Relaxed structures: amorphous SiO2/HfO2 with an oxide layer of 50% Al and 50% Be

Each slab has the added oxide between SiO2 below and HfO2 above. Learned potentials melted, quenched and relaxed it. DFT then relaxed only its middle, for up to 12 steps.

A slab (Al4Be4Hf24O106Si24), relaxed in r2SCAN:
162
Lattice="10.5 0 0 0 10.5 0 0 0 28" pbc="T T F"
O 4.233 2.712 5.139
O 6.726 3.791 5.069
O 1.91 1.123 5.528
O 9.252 4.657 5.565
O 4.84 5.424 5.733
Si 5.255 3.833 5.754
O 0.233 6.815 5.882
O 0.331 9.541 5.904
Si 3.357 1.663 6.055
Si 7.985 3.82 6.097
O 4.16 0.255 6.283
O 8.288 2.269 6.415
O 8.543 8.26 6.358
Si 10.364 5.351 6.521
Si 10.164 8.204 6.517
Si 1.011 0.326 6.63
O 1.026 4.237 6.663
O 6.202 9.382 6.757
O 4.175 7.852 6.889
Si 4.406 6.244 7.099
Si 4.647 9.438 7.136
O 10.489 1.35 7.335
O 2.946 2.609 7.336
O 5.408 3.419 7.351
Si 7.622 9.087 7.411
O 7.623 4.59 7.487
O 3.037 5.492 7.489
Si 8.918 1.454 7.654
Si 2.288 4.052 7.665
O 8.337 10.475 7.747
O 1.908 10.267 7.854
O 9.9 5.67 8.053
O 10.433 8.205 8.131
Si 6.268 4.406 8.34
O 5.475 5.844 8.307
O 4.267 9.809 8.677
O 7.386 8.302 8.796
O 8.599 2.178 9.051
Si 10.288 6.881 9.059
Si 2.716 9.732 9.15
O 2.152 4.08 9.257
O 2.314 8.222 9.62
O 6.418 4.242 9.903
O 9.05 7.058 10.139
O 0.848 6.275 10.226
Si 7.641 7.893 10.321
O 0.558 1.811 10.433
Si 9.499 2.321 10.441
O 2.478 0.076 10.463
Be 5.736 5.462 10.532
O 9.683 3.943 10.723
Si 2.924 4.024 10.684
O 3.216 2.468 10.928
O 4.172 5.058 11.028
O 6.419 6.949 10.975
Si 1.764 7.655 11.054
O 7.794 9.304 11.099
Si 1.968 1.421 11.16
Si 0.244 4.988 11.342
O 8.699 1.405 11.482
O 1.682 4.359 11.663
O 0.552 8.405 11.713
O 2.874 7.091 12.009
Si 8.133 0.033 12.176
Be 3.96 6.097 12.256
O 1.823 1.203 12.744
O 10.263 5.702 12.671
Be 6.403 7.298 12.682
O 6.764 0.499 12.894
O 7.936 7.178 13.098
O 9.232 9.899 13.148
O 4.171 10.49 13.076
O 5.174 6.212 13.256
Hf 9.752 7.989 13.3
O 6.142 8.639 13.715
Si 2.832 0.533 13.839
Si 5.642 10.208 13.783
O 2.162 4.603 14.248
Al 0.637 5.381 14.259
O 0.848 7.178 14.337
Be 7.465 7.753 14.546
O 2.108 9.769 14.529
Si 5.093 6.185 14.926
O 3.182 1.732 14.965
Al 3.066 3.572 15.243
O 5.434 0.319 15.251
O 8.889 8.145 15.258
O 10.057 4.703 15.396
O 6.625 6.643 15.417
O 4.077 7.389 15.374
O 4.569 4.723 15.486
Hf 2.213 8.057 15.539
Hf 4.253 0.881 16.821
O 2.672 3.414 16.945
O 0.873 7.193 16.932
O 2.748 9.272 17.079
Hf 9.577 4.342 17.224
Al 7.11 6.746 17.197
Hf 9.604 8.105 17.179
O 5.184 2.564 17.314
O 0.011 2.474 17.432
O 10.424 9.976 17.404
O 8.733 6.2 17.488
O 3.083 6.276 17.496
O 5.22 9.744 17.497
O 7.873 3.536 17.595
O 5.53 6.277 17.658
O 7.624 8.413 17.705
Hf 4.277 4.584 17.805
Al 9.741 1.003 18.024
Hf 4.27 7.947 17.951
O 2.716 1.029 18.335
O 8.058 0.867 18.473
Hf 1.669 2.795 18.713
Hf 6.637 2.631 18.822
Hf 1.576 9.74 18.816
O 0.285 4.655 18.928
Hf 1.611 6.34 18.869
Hf 6.688 9.809 18.906
O 2.809 4.457 19.218
O 0.187 8.025 19.239
O 5.537 4.227 19.32
O 2.775 8.076 19.295
O 0.374 0.979 19.398
O 5.569 0.962 19.368
O 5.543 8.189 19.429
O 1.499 2.76 20.983
O 6.749 2.762 20.982
O 1.497 6.25 20.984
O 6.748 6.252 20.984
O 1.495 9.751 20.98
O 6.745 9.755 20.978
O 4.222 2.752 21.182
O 9.47 2.754 21.176
O 4.219 6.25 21.183
O 9.469 6.253 21.18
O 4.217 9.748 21.176
O 9.468 9.754 21.17
Hf 0.083 1.004 21.462
Hf 5.331 1 21.464
Hf 0.086 4.503 21.466
Hf 5.336 4.502 21.47
Hf 0.082 8.002 21.463
Hf 5.331 8 21.466
Hf 2.747 2.749 22.57
Hf 7.997 2.752 22.566
Hf 2.745 6.247 22.571
Hf 7.997 6.253 22.569
Hf 2.744 9.746 22.567
Hf 7.996 9.752 22.562
O 1.449 1.004 22.936
O 6.7 1.006 22.935
O 1.452 4.502 22.944
O 6.703 4.505 22.945
O 1.448 7.999 22.939
O 6.701 8.007 22.937
O 3.889 0.994 22.989
O 9.141 1 22.987
O 3.895 4.498 22.996
O 9.145 4.501 22.99
O 3.89 8 22.994
O 9.142 8.006 22.988

A slab (Al4Be4Hf24O106Si24), relaxed in r2SCAN:
162
Lattice="10.5 0 0 0 10.5 0 0 0 29" pbc="T T F"
O 2.177 1.953 5.467
O 4.917 3.121 5.729
O 10.025 1.533 5.885
O 7.594 2.522 5.981
O 1.139 9.95 5.987
O 7.888 10.375 6.114
Si 1.027 1.058 6.245
Si 3.613 2.255 6.24
O 4.228 0.771 6.414
Si 8.544 1.323 6.53
O 7.317 7.693 6.511
Si 6.32 3.353 6.566
O 6.665 4.953 6.573
O 0.892 7.412 6.726
O 9.104 5.886 6.846
O 3.289 8.769 6.865
Si 1.653 8.799 7.034
O 0.946 4.78 7.068
Si 7.343 9.203 7.114
Si 7.544 6.204 7.154
Si 0.102 6.146 7.375
Si 4.272 9.977 7.383
O 3.107 3.1 7.54
O 5.803 9.532 7.506
O 1.308 1.248 7.851
O 6.145 2.661 8.044
Si 2.081 4.221 8.075
O 8.712 1.345 8.174
O 3.034 5.487 8.431
O 8.376 9.32 8.394
O 1.35 9.315 8.576
O 7.179 6.339 8.732
O 3.615 0.023 8.768
Si 2.012 0.276 8.962
O 10.498 6.438 8.955
Si 8.544 0.18 9.298
O 1.501 3.559 9.433
O 5.162 4.463 9.549
Si 5.764 2.978 9.612
Si 3.95 5.482 9.746
O 6.977 0.458 9.773
O 4.675 6.919 9.798
Si 6.292 6.934 9.964
O 4.586 2.074 10.278
O 6.633 8.458 10.306
O 2.191 0.734 10.495
O 9.461 0.157 10.609
O 7.049 3.09 10.609
Si 0.054 6.529 10.626
Si 1.633 4.139 10.941
Si 6.338 9.93 10.853
Si 3.76 0.898 11.043
O 3.021 5.011 10.987
O 0.316 5.019 11.135
O 9.052 6.889 11.134
O 4.775 10.126 11.155
O 6.593 6.092 11.31
O 1.178 7.38 11.504
Si 8.781 0.381 12.108
O 1.602 3.027 12.081
Si 7.586 3.195 12.139
Si 7.989 6.152 12.113
O 7.288 10.21 12.136
O 8.635 1.975 12.384
O 8.362 4.601 12.453
O 3.463 1.248 12.59
O 6.356 3.103 13.193
Si 1.403 7.109 13.171
O 9.651 10.136 13.226
Si 2.425 2.289 13.251
O 7.71 6.946 13.513
O 2.488 5.967 13.57
O 10.41 6.674 13.61
O 3.455 3.386 13.931
O 1.862 8.418 14.057
Be 6.762 7.92 14.245
Be 3.196 4.878 14.271
O 1.481 1.663 14.351
O 7.27 9.323 14.591
O 5.253 0.926 14.734
Hf 5.341 2.827 14.803
Hf 9.187 6.183 15.068
O 5.393 7.903 15.098
Hf 9.202 9.81 15.09
Be 0.478 1.925 15.416
O 9.544 1.358 15.541
O 7.404 5.222 15.466
O 0.139 4.821 15.565
O 4.23 5.008 15.551
Al 2.201 8.835 15.693
Hf 5.721 9.931 15.787
O 9.275 7.984 15.853
Al 4.506 6.71 15.994
O 6.871 2.722 16.221
O 0.755 9.8 16.293
O 3.593 9.787 16.379
O 7.693 0.092 16.617
O 2.877 7.303 16.615
O 3.754 2.551 16.709
Al 8.385 1.844 16.764
O 0.97 2.483 16.819
Be 2.397 1.994 17.105
Hf 7.311 4.554 17.267
O 9.081 5.836 17.304
Hf 0.246 4.348 17.377
O 5.521 6.118 17.382
O 8.924 3.344 17.625
Hf 4.137 4.264 17.601
O 2.209 4.878 17.826
O 5.638 10.247 17.912
Hf 0.447 10.365 18.181
O 2.249 1.056 18.41
Hf 3.707 9.937 18.433
O 9.141 1.039 18.46
O 5.78 3.501 18.495
Hf 7.606 9.977 18.546
O 9.48 8.967 18.604
Hf 2.388 6.885 18.675
O 1.795 8.889 18.655
Hf 8.977 7.027 18.858
O 7.09 8.055 18.852
O 4.199 8.088 19.004
O 0.381 5.996 19.109
Al 5.629 6.938 19.054
O 7.387 5.627 19.179
O 4.037 5.689 19.224
O 0.451 3.17 19.893
O 3.81 3.132 19.962
O 7.287 0.539 20.219
O 4.006 0.579 20.212
O 7.512 3.036 20.235
O 0.462 0.606 20.276
Hf 9.236 2.105 20.425
Hf 5.669 2.297 20.389
Hf 2.155 2.091 20.461
O 2.169 6.574 20.881
O 5.671 6.573 20.875
O 9.183 6.57 20.88
Hf 0.441 5.036 21.079
Hf 3.941 5.04 21.078
Hf 7.445 5.037 21.077
O 5.679 9.146 21.546
O 9.189 4.047 21.585
O 2.19 4.051 21.576
O 5.691 4.053 21.575
O 2.174 9.144 21.557
O 9.174 9.14 21.56
Hf 0.419 10.243 22.105
Hf 3.921 10.245 22.095
Hf 7.422 10.245 22.106
O 2.179 1.081 22.26
O 5.678 1.081 22.262
O 9.181 1.077 22.278
Hf 2.176 7.476 22.686
Hf 5.677 7.481 22.681
Hf 9.18 7.473 22.688
O 0.431 6.222 22.824
O 3.93 6.226 22.818
O 7.431 6.228 22.815
O 0.426 8.663 23.406
O 3.932 8.667 23.398
O 7.42 8.666 23.406

A slab (Al4Be4Hf24O106Si24), relaxed in r2SCAN:
162
Lattice="10.5 0 0 0 10.5 0 0 0 28" pbc="T T F"
O 7.251 0.693 5.312
O 0.292 7.362 5.343
O 4.544 0.043 5.396
O 9.718 9.804 5.428
O 3.735 7.748 5.537
O 1.915 9.595 5.468
O 5.562 2.706 5.786
O 0.119 4.393 5.761
Si 5.759 1.071 5.949
Si 0.486 8.895 5.912
Si 3.477 9.357 5.918
Si 8.717 0.44 6.044
O 9.642 1.796 6.043
O 4.323 5.068 6.043
Si 0.344 5.976 6.239
Si 3.5 6.407 6.499
Si 5.507 4.121 6.658
O 1.92 6.02 6.717
Si 10.071 3.192 6.755
O 6.832 5.11 6.789
O 9.479 6.137 7.169
O 5.866 0.78 7.545
O 8.721 3.647 7.52
O 0.529 8.757 7.547
O 3.595 9.379 7.546
O 8.28 10.356 7.516
Si 8.234 5.179 7.657
O 4.152 6.838 7.926
O 6.113 8.684 7.932
O 0.654 3.058 7.971
O 5.189 3.599 8.166
Si 6.819 10.139 8.199
Si 4.563 8.34 8.35
O 0.574 0.648 8.543
Si 0.458 9.596 8.919
O 7.877 5.684 9.097
Si 0.099 2.051 9.204
Si 4.945 2.692 9.537
O 3.985 1.319 9.568
O 7.118 10.356 9.733
O 9.044 1.819 9.751
O 4.381 8.994 9.835
O 9.889 8.91 9.891
O 1.929 9.736 9.88
O 6.472 2.363 9.989
Si 3.458 10.324 10.25
Si 7.594 1.274 10.37
O 0.853 2.613 10.539
Si 7.338 6.018 10.549
O 5.723 6.157 10.508
O 4.4 3.798 10.623
O 8.206 7.274 11.065
Si 4.481 5.312 11.213
O 3.001 5.957 11.174
Si 9.619 8.042 11.245
O 7.797 4.773 11.459
O 0.412 7.208 11.722
O 3.759 0.075 11.829
O 7.538 0.892 11.905
Si 0.434 2.409 12.083
O 10.469 0.886 12.252
Al 1.843 6.444 12.35
O 9.246 9.068 12.438
O 9.677 3.323 12.588
Si 8.251 4.065 12.791
O 4.91 5.388 12.786
O 1.742 2.716 13.027
Be 7.158 0.065 13.079
O 7.062 3.097 13.247
Si 9.815 10.314 13.24
Al 4.391 0.368 13.421
O 1.087 5.179 13.483
O 2.764 7.199 13.769
O 5.953 9.998 13.924
O 8.447 5.127 14.041
O 8.458 0.286 14.052
O 4.819 2.026 14.082
Si 1.825 3.848 14.178
O 0.386 9.974 14.354
Si 6.013 3.034 14.469
O 3.064 10.2 14.454
Hf 4.482 5.958 14.586
O 3.183 4.396 14.815
Hf 1.719 8.641 14.79
O 6.528 7.072 14.885
O 10.48 7.398 14.968
O 5.927 4.562 15.127
Hf 10.224 5.458 15.085
Be 7.33 5.743 15.116
O 0.674 3.477 15.336
Al 8.033 1.008 15.524
O 6.971 2.384 15.664
Be 3.271 0.206 15.886
Hf 6.174 8.82 15.889
O 4.542 7.154 16.375
O 4.486 9.948 16.429
O 8.621 5.822 16.457
O 7.021 0.152 16.641
O 9.355 1.122 16.618
O 0.936 5.875 16.692
O 2.118 0.85 16.797
O 1.469 8.639 16.761
O 8.452 8.682 16.852
Hf 0.466 2.25 17.205
Hf 10.129 7.604 17.152
Al 6.454 2.122 17.444
O 4.743 1.885 17.469
Be 3.226 2.022 17.818
O 2.215 3.234 17.884
O 6.057 8.726 18.034
O 7.273 3.479 18.065
O 10.14 3.811 18.082
Hf 8.643 10.281 18.189
Hf 4.792 7.142 18.328
Hf 1.43 5.01 18.413
Hf 8.294 5.02 18.389
Hf 4.932 10.401 18.384
Hf 1.712 9.872 18.45
O 10.282 9.037 18.584
O 3.47 8.849 18.694
O 10.455 1.003 18.799
O 6.649 6.224 18.832
O 10.146 6.301 18.848
O 6.82 0.91 18.873
O 3.104 6.117 18.854
O 3.124 0.903 18.976
O 1.463 4.971 20.538
O 4.962 4.969 20.536
O 8.46 4.971 20.539
O 1.464 10.221 20.535
O 4.961 10.218 20.537
O 8.46 10.221 20.534
O 1.463 2.248 20.731
O 4.962 2.245 20.732
O 8.461 2.247 20.73
O 1.461 7.496 20.73
O 4.962 7.493 20.731
O 8.461 7.495 20.73
Hf 3.211 1.13 21.022
Hf 6.711 1.13 21.021
Hf 10.212 1.133 21.018
Hf 3.21 6.38 21.02
Hf 6.71 6.38 21.022
Hf 10.211 6.381 21.022
Hf 1.463 3.716 22.122
Hf 4.962 3.715 22.12
Hf 8.462 3.716 22.122
Hf 1.463 8.966 22.118
Hf 4.962 8.964 22.12
Hf 8.462 8.966 22.118
O 3.212 2.566 22.549
O 6.712 2.566 22.548
O 10.212 2.568 22.546
O 3.212 5.007 22.493
O 6.709 5.007 22.494
O 10.211 5.009 22.495
O 3.211 7.816 22.545
O 6.712 7.816 22.547
O 10.212 7.819 22.546
O 3.211 10.257 22.494
O 6.712 10.257 22.493
O 10.211 10.259 22.488

A slab (Al4Be4Hf24O106Si24), relaxed in r2SCAN:
162
Lattice="10.5 0 0 0 10.5 0 0 0 28" pbc="T T F"
O 6.674 5.241 5.271
O 9.338 4.465 5.411
O 5.724 2.921 5.515
O 8.583 6.984 5.5
O 5.652 0.36 5.644
O 3.814 4.537 5.726
O 0.122 8.522 5.742
O 7.84 9.416 5.738
O 0.932 2.723 5.787
Si 8.158 5.497 5.9
O 5.369 8.294 5.891
O 1.144 0.239 5.985
Si 5.435 4.437 5.969
O 3.397 1.702 6.078
O 3.029 6.829 6.107
Si 9.041 8.372 6.156
Si 5.002 1.686 6.261
Si 6.322 9.556 6.304
Si 0.051 3.935 6.365
Si 1.845 1.586 6.487
O 1.177 5.092 6.587
O 2.973 9.179 6.632
Si 1.333 9.261 6.589
Si 2.759 5.348 6.688
Si 4.019 7.942 6.722
O 5.596 4.886 7.531
O 8.157 5.403 7.528
O 5.412 1.902 7.806
O 9.838 3.473 7.76
O 8.956 8.503 7.778
O 6.14 9.698 7.922
O 1.737 1.59 8.107
O 0.969 8.95 8.146
O 4.577 7.365 8.159
O 3.217 5.222 8.271
Si 8.679 4.283 8.578
Si 4.744 5.787 8.584
O 9.903 0.354 8.84
Si 9.995 9.21 8.791
O 7.448 3.324 9.036
Si 6.17 2.314 9.173
Si 0.824 1.071 9.383
Si 6.308 9.851 9.536
O 9.381 4.931 9.839
O 6.607 0.921 9.852
O 5.168 5.58 10.103
O 7.551 9.009 10.089
O 5.055 2.979 10.196
O 10.029 8.565 10.255
O 1.609 10.497 10.293
O 5.039 9.288 10.374
O 0.529 2.277 10.484
Si 4.515 4.317 10.89
O 2.909 4.519 10.969
Si 8.642 8.421 11.113
Si 9.422 5.573 11.314
O 8.445 6.836 11.3
O 0.538 5.905 11.528
Al 1.739 9.935 11.897
Si 1.812 5.064 12.045
Si 4.808 8.919 11.955
Si 0.513 2.33 12.11
O 3.137 8.825 12.059
O 5.03 4.45 12.447
O 8.832 4.561 12.387
O 5.206 7.431 12.445
O 8.755 9.133 12.508
O 1.595 1.11 12.715
O 9.581 2.051 12.739
O 1.212 3.696 12.698
Be 2.182 7.776 12.803
O 5.46 10.09 12.838
O 2.695 6.2 12.965
O 0.957 8.734 12.974
Be 5.077 3.085 13.34
Al 4.616 6.053 13.266
O 3.775 2.445 13.655
O 6.369 2.364 13.748
Hf 8.189 3.22 13.664
Al 9.817 8.598 13.786
Si 2.65 1.379 14.048
O 3.387 10.493 14.349
O 9.818 6.981 14.354
Hf 5.419 0.323 14.707
O 5.14 5.597 14.829
O 7.773 5.198 14.988
O 9.34 9.854 14.983
O 8.82 2.244 15.227
O 1.734 1.919 15.255
O 6.385 9.193 15.277
Be 9.396 0.819 15.421
Si 6.374 5.374 15.847
Al 9.319 6.095 15.757
O 6.745 0.865 16.493
Hf 7.872 9.389 16.533
O 4.268 0.931 16.597
O 6.179 3.932 16.665
O 0.427 5.793 16.687
O 3.818 7.453 16.81
O 8.885 7.596 16.807
O 8.976 4.235 16.945
O 9.18 0.676 16.987
Hf 2.587 2.069 17.055
O 3.257 4.09 17.074
O 6.362 6.445 17.078
Hf 7.898 2.543 17.181
Hf 2.417 6.113 17.364
O 1.763 0.205 17.759
O 1.58 8.081 17.826
Be 2.485 9.329 17.965
O 0.957 2.596 18.078
O 6.46 9.281 18.122
Hf 5.386 0.583 18.238
Hf 5.152 7.63 18.193
Hf 4.914 3.917 18.333
Hf 10.374 4.347 18.381
Hf 10.25 7.496 18.391
Hf 10.471 0.743 18.482
O 6.362 2.357 18.587
O 3.846 2.239 18.826
O 4.128 5.834 18.825
O 3.878 9.392 18.753
O 9.499 9.366 18.83
O 9.106 2.397 18.879
O 1.329 5.723 18.959
O 9.138 5.888 18.971
O 5.107 0.587 20.511
O 10.359 0.596 20.515
O 5.101 4.09 20.506
O 10.352 4.104 20.512
O 5.109 7.586 20.513
O 10.361 7.61 20.522
O 2.578 0.594 20.707
O 7.828 0.595 20.711
O 2.572 4.093 20.698
O 7.824 4.1 20.705
O 2.579 7.596 20.71
O 7.83 7.599 20.717
Hf 3.688 2.345 20.987
Hf 8.938 2.349 20.992
Hf 3.692 5.843 20.989
Hf 8.943 5.849 21.001
Hf 3.694 9.344 20.994
Hf 8.947 9.349 21.006
Hf 1.105 0.597 22.1
Hf 6.354 0.592 22.098
Hf 1.104 4.097 22.095
Hf 6.35 4.093 22.094
Hf 1.11 7.599 22.105
Hf 6.355 7.591 22.102
O 2.248 2.348 22.517
O 5.053 2.344 22.464
O 7.495 2.345 22.517
O 10.304 2.356 22.466
O 2.254 5.843 22.516
O 5.057 5.836 22.467
O 7.5 5.842 22.526
O 10.312 5.853 22.475
O 2.253 9.349 22.522
O 5.058 9.34 22.471
O 7.5 9.345 22.528
O 10.31 9.357 22.486

A slab (Al4Be4Hf24O106Si24), relaxed in r2SCAN:
162
Lattice="10.5 0 0 0 10.5 0 0 0 28" pbc="T T F"
O 9.456 5.36 5.263
O 6.75 5.894 5.285
O 4.896 7.964 5.259
O 4.37 0.25 5.56
O 1.628 4.806 5.646
O 0.571 7.324 5.56
O 4.18 5.397 5.717
O 2.514 9.02 5.661
Si 5.356 6.507 5.878
O 6.089 2.103 6.026
O 3.513 2.834 6.004
Si 0.357 5.767 5.999
Si 4.083 9.208 5.983
O 0.042 10.028 6.013
Si 8.049 5.33 6.09
Si 1.043 8.726 6.22
Si 3.06 4.377 6.318
Si 4.574 1.642 6.377
O 7.927 3.803 6.598
O 8.487 1.21 6.795
Si 7.349 2.369 7.007
Si 9.803 0.37 7.218
O 8.207 6.273 7.41
O 5.62 6.753 7.461
O 0.142 5.611 7.619
O 4.476 9.098 7.564
O 1.114 8.47 7.812
O 0.369 1.413 7.922
O 2.906 4.525 7.941
O 4.504 1.344 7.982
O 9.441 9.755 8.346
Si 4.758 7.742 8.398
O 6.78 2.412 8.543
Si 9.351 6.058 8.524
O 3.315 7.041 8.565
Si 0.017 8.71 8.97
Si 5.601 1.464 9.197
Si 2.919 5.588 9.23
Si 0.77 1.999 9.344
O 9.662 7.403 9.343
O 0.171 3.468 9.474
O 8.726 4.996 9.52
O 2.342 2.099 9.602
O 6.394 0.142 9.801
O 5.397 8.04 9.846
O 1.629 5.784 10.206
O 0.967 9.157 10.178
O 4.1 5.156 10.32
O 0.018 1.076 10.434
O 6.582 5.786 10.438
O 4.758 1.987 10.475
Si 9.506 3.983 10.461
Si 6.388 7.338 10.892
Si 3.196 1.839 10.962
O 8.571 2.769 10.967
O 7.516 8.456 11.191
Si 6.968 10.081 11.212
Si 5.337 5.184 11.341
O 2.755 0.319 11.382
Si 9.397 1.48 11.535
Si 1.732 9.577 11.515
O 8.379 0.226 11.62
O 10.175 4.728 11.7
Si 0.896 5.809 11.71
O 0.137 7.218 12.006
O 2.882 2.824 12.154
O 2.657 8.4 12.174
O 5.704 6.824 12.345
O 5.922 10.087 12.426
O 5.452 4.155 12.495
O 0.535 9.867 12.653
O 10.139 1.839 12.864
O 1.865 5.339 12.906
Hf 9.566 8.412 13.209
Al 2.434 3.767 13.546
Al 0.696 0.954 13.93
Al 6.769 6.597 13.901
O 8.528 6.78 13.906
Be 5.217 4.396 14.02
Hf 2.368 8.371 14.105
O 8.254 9.695 14.314
Hf 6.02 9.848 14.397
O 1.579 2.509 14.529
O 3.766 4.38 14.597
O 1.852 10.271 14.631
O 0.326 7.856 14.654
O 6.226 5.25 14.771
O 4.069 9.338 14.906
O 6.322 7.861 15.06
O 6.047 1.06 15.219
O 9.972 1.058 15.313
O 10.329 4.395 15.258
Be 8.669 0.239 15.441
O 2.841 6.868 15.37
Be 3.757 5.629 15.534
Hf 9.892 6.188 15.602
Al 2.895 10.242 16.066
Hf 0.357 2.642 16.184
Be 2.059 7.363 16.674
O 7.901 0.438 16.786
O 3.984 0.922 16.787
O 4.633 5.78 16.848
O 8.261 5.913 16.801
Hf 6.436 6.819 16.836
O 1.567 0.935 16.948
O 0.935 6.306 17.006
O 2.205 8.863 17.063
Hf 6.059 1.556 17.23
O 1.982 3.247 17.489
O 6.812 3.369 17.679
Si 2.93 1.823 17.765
O 9.904 3.579 17.81
O 6.879 8.387 17.823
O 9.886 8.859 17.93
O 4.318 2.753 18.162
Hf 8.168 9.825 18.441
Hf 0.896 10.019 18.45
Hf 8.232 4.571 18.463
Hf 4.659 4.656 18.521
Hf 1.011 4.879 18.487
O 6.407 5.739 18.839
O 6.504 0.646 18.918
O 2.891 5.572 18.95
O 9.86 0.672 18.987
O 2.646 0.856 19.046
O 9.816 5.791 19.06
O 1.112 4.635 20.61
O 4.619 4.636 20.612
O 8.113 4.632 20.614
O 1.112 9.885 20.61
O 4.622 9.885 20.611
O 8.113 9.883 20.614
O 1.111 1.908 20.803
O 4.614 1.91 20.805
O 8.111 1.908 20.811
O 1.114 7.159 20.802
O 4.616 7.16 20.806
O 8.114 7.158 20.808
Hf 2.864 0.796 21.094
Hf 6.363 0.792 21.099
Hf 9.861 0.793 21.097
Hf 2.864 6.046 21.094
Hf 6.365 6.043 21.098
Hf 9.863 6.044 21.096
Hf 1.113 3.379 22.192
Hf 4.614 3.379 22.194
Hf 8.113 3.379 22.197
Hf 1.115 8.629 22.193
Hf 4.617 8.629 22.195
Hf 8.116 8.628 22.197
O 2.862 2.232 22.618
O 6.361 2.229 22.625
O 9.864 2.231 22.622
O 2.862 4.672 22.564
O 6.363 4.67 22.571
O 9.862 4.671 22.568
O 2.864 7.482 22.619
O 6.365 7.478 22.624
O 9.867 7.481 22.62
O 2.865 9.922 22.563
O 6.364 9.919 22.573
O 9.864 9.921 22.57

A slab (Al4Be4Hf24O106Si24), relaxed in r2SCAN:
162
Lattice="10.5 0 0 0 10.5 0 0 0 28" pbc="T T F"
O 3.771 7.743 5.245
O 9.585 5.311 5.349
O 9.933 0.17 5.523
O 9.465 2.635 5.472
O 1.26 6.575 5.522
O 5.697 9.625 5.526
O 1.648 9.165 5.623
O 7.476 1.032 5.886
Si 2.315 7.725 5.942
O 9.752 8.157 5.902
O 6.062 6.858 6.016
Si 5.131 8.196 6.032
Si 10.224 6.617 6.087
Si 9.016 1.282 6.24
O 4.958 1.707 6.223
Si 0.182 9.459 6.239
Si 6.038 0.501 6.349
Si 9.757 3.975 6.277
O 5.662 4.224 6.591
O 0.708 3.971 6.994
Si 4.71 3.021 7.161
O 3.136 3.356 7.189
Si 5.891 5.716 7.191
O 8.655 4.036 7.466
O 2.402 7.455 7.552
O 4.741 8.423 7.603
O 9.818 6.382 7.658
O 0.458 9.829 7.815
O 6.136 0.165 7.908
O 9.345 1.273 7.86
Si 1.774 3.389 8.059
O 4.539 5.926 8.082
O 7.151 5.95 8.18
Si 8.667 5.42 8.299
Si 3.788 7.325 8.359
O 1.317 1.88 8.49
Si 0.189 0.711 8.649
O 5.104 2.772 8.705
O 1.335 4.162 9.499
Si 5.817 10.465 9.46
O 9.295 5.113 9.797
O 3.58 7.398 9.921
O 5.653 8.916 9.851
O 4.509 0.606 10.077
O 7.213 0.321 10.239
O 0.09 0.352 10.201
Si 5.46 3.373 10.207
O 5.577 5 10.541
O 7.008 2.887 10.558
Si 0.139 4.585 10.576
Si 4.545 8.329 10.827
O 4.33 2.921 11.216
Be 4.048 1.426 11.268
Si 7.442 1.498 11.28
O 0.829 5.676 11.583
Si 10.159 0.206 11.742
O 5.646 7.445 11.698
O 10.053 3.507 11.75
O 8.914 1.28 11.937
Si 5.424 5.832 11.894
O 3.497 8.779 11.915
O 9.604 9.253 12.129
O 3.531 0.849 12.543
O 6.449 1.407 12.582
O 4.004 5.833 12.739
O 0.889 0.552 12.773
O 6.599 5.869 13.017
Si 1.079 5.402 13.175
Si 9.521 3.475 13.329
Be 6.272 7.528 13.318
Al 3.23 7.731 13.264
Be 8.689 9.155 13.287
Si 2.372 0.37 13.443
O 7.813 3.507 13.544
O 2.113 4.234 13.541
Si 6.465 2.442 13.806
O 1.62 6.898 13.752
O 7.506 8.335 13.812
O 5.365 3.652 13.898
O 10.135 4.92 13.862
Al 3.759 4.534 14.012
Be 6.825 4.785 14.048
O 2.368 9.284 14.062
O 4.786 7.882 14.183
O 9.886 2.297 14.412
O 9.307 9.853 14.694
O 2.576 1.19 14.872
Hf 0.715 8.499 15.064
O 6.576 1.617 15.151
O 6.881 5.255 15.47
O 9.548 7.465 15.451
Al 8.038 8.699 15.516
O 3.574 5.152 15.668
Al 4.855 8.623 15.724
Hf 9.817 1.034 15.93
O 6.354 9.51 15.873
O 0.886 10.098 16.303
O 1.325 7.308 16.561
Hf 2.604 0.754 16.716
Hf 6.563 0.766 16.947
O 0.928 2.031 16.936
O 4.851 7.206 16.901
O 3.744 9.479 16.908
O 8.286 2.053 16.97
O 7.765 7.551 16.964
O 4.582 1.592 17.053
Hf 6.528 5.909 17.153
Hf 2.721 5.959 17.221
Hf 9.878 6.47 17.203
O 8.506 10.061 17.167
O 0.796 5.027 17.612
O 8.481 5.077 17.771
O 6.031 4.288 18.205
O 3.073 4.284 18.342
Hf 4.565 2.946 18.537
Hf 1.172 3.231 18.513
Hf 8.029 3.27 18.523
O 6.159 9.816 18.532
Hf 4.616 8.427 18.577
Hf 7.912 8.727 18.602
O 2.732 1.823 18.927
O 3.086 7.147 18.936
O 9.627 7.482 18.874
O 6.439 1.934 18.957
O 6.326 7.279 19.049
O 9.839 2.498 19.07
O 1.075 3.226 20.657
O 4.581 3.225 20.651
O 8.079 3.226 20.654
O 1.08 8.477 20.667
O 4.582 8.478 20.667
O 8.084 8.48 20.669
O 1.079 0.699 20.855
O 4.58 0.698 20.854
O 8.08 0.699 20.862
O 1.081 5.951 20.855
O 4.581 5.951 20.85
O 8.081 5.954 20.856
Hf 2.83 1.815 21.137
Hf 6.33 1.814 21.139
Hf 9.829 1.817 21.143
Hf 2.832 7.068 21.148
Hf 6.331 7.069 21.148
Hf 9.831 7.069 21.149
Hf 1.08 4.48 22.241
Hf 4.58 4.478 22.236
Hf 8.078 4.478 22.239
Hf 1.08 9.733 22.25
Hf 4.579 9.732 22.251
Hf 8.08 9.731 22.254
O 2.831 3.187 22.607
O 6.329 3.184 22.608
O 9.826 3.186 22.614
O 2.83 8.439 22.621
O 6.332 8.436 22.623
O 9.833 8.438 22.625
O 2.83 0.382 22.672
O 6.327 0.38 22.675
O 9.831 0.381 22.676
O 2.832 5.627 22.669
O 6.328 5.625 22.669
O 9.83 5.627 22.669
